Relaxed surfaces of Co3Se4 (Fd-3m)

Miller indices refer to the conventional cell with roughly a = 10.0 Å. A slab's termination, or an adsorbate's site, needn't be the most stable one. Unless it was free, the lattice is the bulk crystal's, which may come from another functional.

A (111) slab with O added as an adsorbate (Co24OSe32, net moment 0.6 μB), relaxed in RPBE with the first 41 atoms held:
57
Lattice="7.0835 0 0 0 12.269 0 0 0 25.5874" pbc="T T F"
Se 1.609 2.842 7.013
Se 3.389 6.285 6.974
Se 5.6 2.896 7.086
Se 5.466 9.066 7.072
Se 0.216 11.892 7.14
Se 3.528 0.142 7.186
Se 6.961 5.992 7.181
Se 1.49 9.365 7.255
Co 5.001 4.943 7.816
Co 3.446 8.406 7.837
Co 3.601 2.316 7.899
Co 1.808 4.939 7.926
Co 5.312 11.184 7.951
Co 1.624 0.849 8.489
Co 5.582 7.252 8.615
Co 5.449 3.048 9.4
Co 1.785 9.239 9.474
Se 0.203 1.915 10.125
Se 3.543 2.049 10.211
Se 5.293 5.226 10.168
Se 3.657 8.136 10.195
Se 7.027 8.157 10.179
Se 1.784 11.417 10.154
Se 1.766 5.111 10.259
Se 5.329 11.244 10.267
Co 3.567 0.008 11.499
Co 1.828 3.078 11.525
Co 3.545 6.084 11.542
Co 0.003 6.194 11.521
Co 5.37 9.2 11.538
Co 0.025 0.001 11.563
Se 1.787 1.034 12.796
Se 5.307 7.167 12.804
Se 5.325 0.86 12.908
Se 0.115 4.141 12.868
Se 3.485 4.121 12.884
Se 1.751 7.052 12.895
Se 0.001 10.228 12.851
Se 3.745 10.362 12.938
Co 5.327 3.038 13.589
Co 1.907 9.229 13.663
Co 2.031 4.988 14.5
Co 5.158 11.462 14.569
Co 1.772 1.138 15.104
Co 5.434 7.317 15.146
Co 0.004 3.632 15.201
Co 0.056 10.044 15.214
Co 1.576 7.294 15.314
O 7.024 8.185 15.265
Se 5.06 2.863 15.806
Se 3.753 0.426 15.921
Se 3.536 6.226 15.872
Se 2.205 9.458 15.932
Se 7.056 12.222 15.86
Se 2.02 3.179 16.085
Se 7.046 5.713 16.109
Se 4.991 9.603 16.067

A (111) slab with CO added as an adsorbate (CCo24OSe32, net moment 1 μB), relaxed in RPBE with the first 41 atoms held:
58
Lattice="7.0835 0 0 0 12.269 0 0 0 25.5874" pbc="T T F"
Se 1.609 2.842 7.013
Se 3.389 6.285 6.974
Se 5.6 2.896 7.086
Se 5.466 9.066 7.072
Se 0.216 11.892 7.14
Se 3.528 0.142 7.186
Se 6.961 5.992 7.181
Se 1.49 9.365 7.255
Co 5.001 4.943 7.816
Co 3.446 8.406 7.837
Co 3.601 2.316 7.899
Co 1.808 4.939 7.926
Co 5.312 11.184 7.951
Co 1.624 0.849 8.489
Co 5.582 7.252 8.615
Co 5.449 3.048 9.4
Co 1.785 9.239 9.474
Se 0.203 1.915 10.125
Se 3.543 2.049 10.211
Se 5.293 5.226 10.168
Se 3.657 8.136 10.195
Se 7.027 8.157 10.179
Se 1.784 11.417 10.154
Se 1.766 5.111 10.259
Se 5.329 11.244 10.267
Co 3.567 0.008 11.499
Co 1.828 3.078 11.525
Co 3.545 6.084 11.542
Co 0.003 6.194 11.521
Co 5.37 9.2 11.538
Co 0.025 0.001 11.563
Se 1.787 1.034 12.796
Se 5.307 7.167 12.804
Se 5.325 0.86 12.908
Se 0.115 4.141 12.868
Se 3.485 4.121 12.884
Se 1.751 7.052 12.895
Se 0.001 10.228 12.851
Se 3.745 10.362 12.938
Co 5.327 3.038 13.589
Co 1.907 9.229 13.663
Co 5.178 11.354 14.542
Co 1.753 0.992 15.104
Co 5.428 7.267 15.145
Co 7.071 3.979 15.157
Co 1.51 7.353 15.182
Co 0.058 9.896 15.154
Co 3.915 4.223 15.584
Se 5.464 2.507 15.779
Se 3.598 0.042 15.929
Se 2.083 9.428 15.948
Se 7.04 12.054 15.916
Se 1.85 3.073 16.017
Se 3.453 6.5 15.987
Se 7.063 6.02 16.142
Se 5.186 9.346 16.052
C 4.097 4.27 17.329
O 4.205 4.278 18.483

A (111) slab with CO added as an adsorbate (CCo24OSe32, net moment 1.5 μB), relaxed in RPBE with the first 41 atoms held:
58
Lattice="7.0835 0 0 0 12.269 0 0 0 25.5874" pbc="T T F"
Se 1.609 2.842 7.013
Se 3.389 6.285 6.974
Se 5.6 2.896 7.086
Se 5.466 9.066 7.072
Se 0.216 11.892 7.14
Se 3.528 0.142 7.186
Se 6.961 5.992 7.181
Se 1.49 9.365 7.255
Co 5.001 4.943 7.816
Co 3.446 8.406 7.837
Co 3.601 2.316 7.899
Co 1.808 4.939 7.926
Co 5.312 11.184 7.951
Co 1.624 0.849 8.489
Co 5.582 7.252 8.615
Co 5.449 3.048 9.4
Co 1.785 9.239 9.474
Se 0.203 1.915 10.125
Se 3.543 2.049 10.211
Se 5.293 5.226 10.168
Se 3.657 8.136 10.195
Se 7.027 8.157 10.179
Se 1.784 11.417 10.154
Se 1.766 5.111 10.259
Se 5.329 11.244 10.267
Co 3.567 0.008 11.499
Co 1.828 3.078 11.525
Co 3.545 6.084 11.542
Co 0.003 6.194 11.521
Co 5.37 9.2 11.538
Co 0.025 0.001 11.563
Se 1.787 1.034 12.796
Se 5.307 7.167 12.804
Se 5.325 0.86 12.908
Se 0.115 4.141 12.868
Se 3.485 4.121 12.884
Se 1.751 7.052 12.895
Se 0.001 10.228 12.851
Se 3.745 10.362 12.938
Co 5.327 3.038 13.589
Co 1.907 9.229 13.663
Co 2 4.982 14.406
Co 5.166 11.462 14.524
Co 1.761 1.16 15.095
Co 0.009 3.578 15.178
Co 1.457 7.299 15.235
Co 0.049 10.002 15.162
Co 5.431 7.35 15.518
Se 5.071 2.823 15.813
Se 0.005 12.179 15.82
Se 3.749 0.426 15.888
Se 3.352 6.184 15.886
Se 0.016 5.733 15.99
Se 2.019 9.347 15.976
Se 2.041 3.202 16.051
Se 5.1 9.652 16.055
C 5.438 7.359 17.272
O 5.423 7.34 18.432
